Relaxed point defects in Hf4NC3 (Pm-3m)

Each is one defect in a periodic cell, named by the atoms that it adds and removes. Nearby atoms may have rearranged, and its site needn't be the most stable one. Unless it was free, the lattice is the bulk crystal's, which may come from another functional.

Cu in place of one Hf atom (C27CuHf35N9), relaxed in r2SCAN:
72
Lattice="0 -4.6121 -9.2242 -9.2242 0 4.6121 -4.6121 9.2242 0" pbc="T T T"
C -2.299 -0.015 -9.218
Hf -4.652 -2.317 -6.918
N -2.446 -2.314 -6.925
Hf -2.286 -0.055 -6.921
C -4.62 -0.011 -6.921
N -6.92 2.295 -6.92
Hf -4.604 2.294 -6.912
C -4.612 4.521 -6.926
Hf -6.886 4.648 -6.92
C -9.226 -2.305 -4.698
Hf -2.278 -2.309 -4.664
Hf -9.222 -4.587 -4.581
Hf -6.958 -2.309 -4.569
C -4.609 -2.309 -4.613
Hf -9.224 -0.036 -4.594
C -6.925 -0.013 -4.604
Hf -4.61 -0.01 -4.614
C -2.297 -0.01 -4.623
Hf -11.528 2.303 -4.595
C -9.223 2.31 -4.617
Hf -6.915 2.303 -4.615
C -4.609 2.295 -4.613
C -11.538 4.619 -4.604
Hf -9.224 4.616 -4.614
C -6.905 4.619 -4.626
Hf -4.608 4.635 -4.647
C -4.604 6.913 -4.544
N -6.78 -2.311 -2.31
Hf -6.928 -0.036 -2.309
C -4.598 0.001 -2.309
Hf -2.29 0.003 -2.308
C -9.219 0.071 -2.31
N -11.528 2.3 -2.309
Hf -9.228 2.299 -2.317
N -6.91 2.308 -2.31
Hf -4.598 2.307 -2.315
N -2.309 2.304 -2.316
C -9.212 4.614 -2.31
Hf -6.902 4.618 -2.316
C -4.605 4.601 -2.309
Hf -11.56 4.659 -2.31
Hf -9.183 6.923 -2.311
N -6.905 6.917 -2.306
Hf -4.598 6.924 -2.31
Cu -9.161 -1.985 -1.991
Hf -9.221 -0.01 -0.014
C -6.92 -0.007 -0.01
Hf -4.606 0 0
C -2.295 0.007 0.008
Hf -11.531 2.305 -0.023
C -9.225 2.313 -0.007
Hf -6.922 2.303 -0.023
C -4.618 2.299 -0.009
Hf -2.275 2.301 0.038
C -11.533 4.623 -0.013
Hf -9.22 4.614 -0.011
C -6.916 4.61 -0.004
Hf -4.61 4.605 0
Hf -11.54 6.919 -0.038
C -9.211 6.92 0.005
Hf -6.903 6.919 0.017
C -4.607 6.909 -0.002
C -9.222 0 2.305
Hf -6.928 -0.004 2.307
Hf -9.233 2.299 2.293
N -6.927 2.303 2.298
Hf -11.527 4.61 2.302
C -9.226 4.62 2.3
Hf -6.929 4.601 2.307
N -11.523 6.917 2.307
Hf -9.227 6.915 2.311
C -9.233 9.219 2.304

Cu in place of one C atom (C26CuHf36N9), relaxed in r2SCAN:
72
Lattice="0 -4.6121 -9.2242 -9.2242 0 4.6121 -4.6121 9.2242 0" pbc="T T T"
C -2.303 -0.012 -9.221
Hf -4.616 -2.308 -6.911
N -2.304 -2.306 -6.914
C -4.609 0.002 -6.917
Hf -2.306 -0.014 -6.903
N -6.914 2.31 -6.919
Hf -4.601 2.312 -6.923
Hf -6.915 4.614 -6.917
C -4.606 4.614 -6.913
C -9.223 -2.303 -4.611
C -4.607 -2.299 -4.611
Hf -2.29 -2.288 -4.609
Hf -6.91 -2.141 -4.605
Hf -9.221 0.002 -4.611
C -6.914 0.016 -4.613
Hf -4.592 0.017 -4.612
C -2.301 -0.002 -4.611
Hf -11.532 2.145 -4.616
C -9.219 2.306 -4.611
Hf -6.903 2.298 -4.608
C -4.608 2.308 -4.608
Hf -2.3 2.294 -4.595
Cu -11.527 4.614 -4.611
Hf -9.071 4.613 -4.608
C -6.905 4.617 -4.609
Hf -4.625 4.613 -4.595
Hf -9.215 -2.311 -2.309
N -6.915 -2.286 -2.293
C -9.22 0.003 -2.302
Hf -6.913 0.02 -2.296
C -4.611 0.005 -2.305
Hf -2.313 0.004 -2.322
N -11.53 2.287 -2.286
Hf -9.233 2.315 -2.308
N -6.909 2.314 -2.309
Hf -4.608 2.308 -2.305
N -2.308 2.302 -2.301
C -9.22 4.615 -2.298
Hf -6.905 4.612 -2.288
C -4.606 4.611 -2.304
Hf -9.223 6.914 -2.31
N -6.915 6.92 -2.305
Hf -4.607 6.927 -2.3
Hf -11.528 4.609 -2.142
C -9.221 -2.304 0.002
Hf -9.238 0.004 -0.014
C -6.916 0.005 -0.012
Hf -4.593 0.003 -0.015
C -2.312 -0.001 -0.001
Hf -0.146 0.003 -0.002
C -9.221 2.308 0.001
Hf -6.917 2.322 -0.015
C -4.61 2.308 -0.001
Hf -2.314 2.318 -0.001
C -11.525 4.611 0.014
Hf -9.203 4.612 0.017
C -6.916 4.618 0.001
Hf -4.626 4.599 0.002
Hf -11.527 6.92 0.001
C -9.221 6.92 0.001
Hf -6.927 6.904 -0.001
C -4.61 6.915 0.001
Hf -6.913 0.006 2.144
C -9.221 0.001 2.3
C -4.611 0.002 2.303
Hf -9.209 2.301 2.311
N -6.912 2.329 2.288
Hf -11.528 4.596 2.298
C -9.221 4.613 2.305
Hf -6.911 4.63 2.294
N -11.526 6.902 2.296
Hf -9.226 6.926 2.311

Cu in place of one N atom (C27CuHf36N8), relaxed in r2SCAN:
72
Lattice="0 -4.6121 -9.2242 -9.2242 0 4.6121 -4.6121 9.2242 0" pbc="T T T"
C -4.607 -4.611 -6.917
Hf -4.583 -2.302 -6.927
N -2.322 -2.305 -6.922
C -4.61 0.002 -6.919
Hf -2.313 0.027 -6.919
N -6.915 2.309 -6.916
Hf -4.626 2.299 -6.918
Hf -6.923 4.591 -6.918
C -4.627 4.597 -6.916
Hf -6.913 -2.301 -4.782
Hf -9.218 -4.604 -4.607
C -9.237 -2.305 -4.63
C -4.597 -2.304 -4.626
Hf -2.303 -2.304 -4.611
C -11.529 0.001 -4.61
Hf -9.215 -0.002 -4.608
C -6.916 0.021 -4.628
Hf -4.612 -0.001 -4.605
C -2.303 0.004 -4.61
Hf -11.528 2.298 -4.636
C -9.22 2.308 -4.613
Hf -6.913 2.316 -4.633
C -4.609 2.308 -4.611
Hf -2.304 2.3 -4.588
C -11.527 4.599 -4.623
Hf -9.224 4.618 -4.607
C -6.914 4.612 -4.612
Hf -4.605 4.617 -4.617
C -4.621 6.92 -4.596
Hf -9.392 -2.303 -2.308
Cu -6.915 -2.304 -2.305
C -9.236 0.014 -2.305
C -4.59 0.019 -2.306
Hf -2.294 0.024 -2.304
Hf -6.911 0.173 -2.303
N -11.532 2.288 -2.304
Hf -9.22 2.308 -2.305
N -6.91 2.328 -2.306
Hf -4.591 2.317 -2.303
N -2.302 2.307 -2.305
Hf -11.53 4.443 -2.306
C -9.206 4.602 -2.304
Hf -6.904 4.589 -2.303
C -4.607 4.614 -2.303
Hf -9.05 6.919 -2.302
N -6.895 6.921 -2.3
Hf -4.634 6.918 -2.295
Hf -9.217 -0.002 -0.002
C -6.914 0.017 0.013
Hf -4.612 -0.004 -0.003
C -2.303 0.002 0.001
C -9.222 2.308 0.003
Hf -6.913 2.318 0.027
C -4.609 2.31 0
Hf -2.311 2.31 -0.016
C -11.526 4.595 0.018
Hf -9.227 4.618 -0.002
C -6.913 4.615 0.001
Hf -4.609 4.614 0.001
C -9.204 6.921 0.02
Hf -6.906 6.919 0.018
C -4.608 6.918 0.003
Hf -11.528 6.917 0.172
C -9.223 0.003 2.308
Hf -6.915 0.002 2.307
Hf -9.243 2.309 2.299
N -6.916 2.313 2.288
Hf -11.528 4.597 2.316
C -9.221 4.614 2.307
Hf -6.913 4.631 2.298
N -11.526 6.915 2.327
Hf -9.198 6.919 2.315
